Relaxed crystal structures

TlIrS2 (P63/mmc), relaxed in r2SCAN+rVV10:
{"group": "P6_3/mmc", "cell": {"a": 3.649, "c": 13.936}, "sites": [["Ir", "2a", 0, 0, 0], ["Tl", "2d", "1/3", "2/3", 0.75], ["S", "4f", "1/3", "2/3", 0.082]]}

KIrS2 (P63/mmc), relaxed in r2SCAN+rVV10:
{"group": "P6_3/mmc", "cell": {"a": 3.692, "c": 13.36}, "sites": [["Ir", "2a", 0, 0, 0], ["K", "2d", "1/3", "2/3", 0.75], ["S", "4f", "1/3", "2/3", 0.0839]]}

TlIr3S5 (C2/m), relaxed in r2SCAN+rVV10:
{"group": "C2/m", "cell": {"a": 18.975, "b": 3.554, "c": 12.274, "beta": 124.13}, "sites": [["Ir", "2a", 0, 0, 0], ["Ir", "2c", 0, 0, 0.5], ["Ir", "4i", 0.9737, 0.5, 0.2213], ["Ir", "4i", 0.1594, 0.5, 0.3834], ["S", "4i", 0.0633, 0.5, 0.1485], ["S", "4i", 0.0675, 0, 0.3863], ["S", "4i", 0.0949, 0, 0.9237], ["S", "4i", 0.0835, 0.5, 0.6489], ["S", "4i", 0.2412, 0, 0.388], ["Tl", "4i", 0.2593, 0.5, 0.1815]]}

TlLu2CuS4 (Cmcm), relaxed in r2SCAN+rVV10:
{"group": "Cmcm", "cell": {"a": 3.862, "b": 13.237, "c": 13.505}, "sites": [["Tl", "4c", 0, 0.1086, 0.25], ["Cu", "4c", 0, 0.8326, 0.25], ["Lu", "8f", 0, 0.3663, 0.063], ["S", "8f", 0, 0.7373, 0.1077], ["S", "4c", 0, 0.4288, 0.25], ["S", "4a", 0, 0, 0]]}

TlScHfS4 (Cmc21), relaxed in r2SCAN+rVV10:
{"group": "Cmc2_1", "cell": {"a": 3.742, "b": 12.69, "c": 13.013}, "sites": [["Tl", "4a", 0, 0.0991, 0.25], ["Sc", "4a", 0, 0.3596, 0.0684], ["Hf", "4a", 0, 0.3642, 0.4331], ["S", "4a", 0, 0.7336, 0.1062], ["S", "4a", 0, 0.7374, 0.3941], ["S", "4a", 0, 0.4173, 0.2537], ["S", "4a", 0, 0.0024, -0.0018]]}

TlLuMgS3 (P21/m), relaxed in r2SCAN+rVV10:
{"group": "P2_1/m", "cell": {"a": 6.609, "b": 3.833, "c": 10.58, "beta": 89.56}, "sites": [["Tl", "2e", 0.2464, 0.25, 0.007], ["Lu", "2e", 0.4121, 0.75, 0.3457], ["Mg", "2e", 0.9178, 0.25, 0.3385], ["S", "2e", 0.0781, 0.75, 0.2201], ["S", "2e", 0.5859, 0.25, 0.2174], ["S", "2e", 0.2478, 0.25, 0.5019]]}

TlTaNiS3 (Cmcm), relaxed in r2SCAN+rVV10:
{"group": "Cmcm", "cell": {"a": 3.437, "b": 14.388, "c": 9.297}, "sites": [["Tl", "4c", 0, 0.746, 0.25], ["Ni", "4c", 0, 0.4656, 0.25], ["Ta", "4a", 0, 0, 0], ["S", "4c", 0, 0.062, 0.25], ["S", "8f", 0, 0.3794, 0.0517]]}

TlLaHf2S6 (Pmc21), relaxed in r2SCAN:
{"group": "Pmc2_1", "cell": {"a": 9.89, "b": 6.767, "c": 7.025}, "sites": [["La", "2a", 0, 0.7358, 0.055], ["Tl", "2b", 0.5, 0.7632, 0.9261], ["Hf", "4c", 0.2535, 0.2461, 0.9747], ["S", "2a", 0, 0.8422, 0.4552], ["S", "2b", 0.5, 0.6861, 0.4765], ["S", "4c", 0.1893, 0.4492, 0.2725], ["S", "4c", 0.2683, 0.0652, 0.6623]]}

TlLaHf2S6 (Pmn21), relaxed in r2SCAN+rVV10:
{"group": "Pmn2_1", "cell": {"a": 3.771, "b": 8.714, "c": 13.91}, "sites": [["La", "2a", 0, 0.1935, 0.825], ["Tl", "2a", 0, 0.6995, 0.6764], ["Hf", "2a", 0, 0.9013, 0.0552], ["Hf", "2a", 0, 0.4315, 0.4417], ["S", "2a", 0, 0.0009, 0.2209], ["S", "2a", 0, 0.5638, 0.2875], ["S", "2a", 0, 0.9291, 0.4865], ["S", "2a", 0, 0.4021, 0.0017], ["S", "2a", 0, 0.7563, 0.8939], ["S", "2a", 0, 0.2803, 0.6049]]}

TlLaHf2S6 (P21/m), relaxed in r2SCAN+rVV10:
{"group": "P2_1/m", "cell": {"a": 8.799, "b": 3.765, "c": 13.917, "beta": 91.03}, "sites": [["La", "2e", 0.4502, 0.25, 0.8233], ["Tl", "2e", 0.9415, 0.25, 0.6676], ["Hf", "2e", 0.1677, 0.25, 0.0532], ["Hf", "2e", 0.6591, 0.25, 0.4385], ["S", "2e", 0.3076, 0.25, 0.2044], ["S", "2e", 0.7474, 0.25, 0.2708], ["S", "2e", 0.1728, 0.25, 0.5061], ["S", "2e", 0.6626, 0.25, 0.0165], ["S", "2e", 0.0061, 0.25, 0.8947], ["S", "2e", 0.5327, 0.25, 0.6067]]}

TlLu2CuS4 (R3m), relaxed in r2SCAN+rVV10:
{"group": "R3m", "cell": {"a": 3.854, "c": 40.712}, "sites": [["Lu", "3a", 0, 0, 0], ["Lu", "3a", 0, 0, 0.1476], ["Cu", "3a", 0, 0, 0.391], ["Tl", "3a", 0, 0, 0.5715], ["S", "3a", 0, 0, 0.2982], ["S", "3a", 0, 0, 0.7056], ["S", "3a", 0, 0, 0.4465], ["S", "3a", 0, 0, 0.8521]]}

TlLu2CuS4 (P2/m), relaxed in r2SCAN+rVV10:
{"group": "P2/m", "cell": {"a": 6.685, "b": 3.853, "c": 13.755, "beta": 99.39}, "sites": [["Tl", "1c", 0, 0, 0.5], ["Tl", "1h", 0.5, 0.5, 0.5], ["Cu", "2m", 0.1915, 0, 0.0538], ["Lu", "2m", 0.5715, 0, 0.2215], ["Lu", "2n", 0.075, 0.5, 0.2238], ["S", "2m", 0.874, 0, 0.1151], ["S", "2n", 0.3652, 0.5, 0.1108], ["S", "2m", 0.279, 0, 0.3328], ["S", "2n", 0.774, 0.5, 0.3308]]}
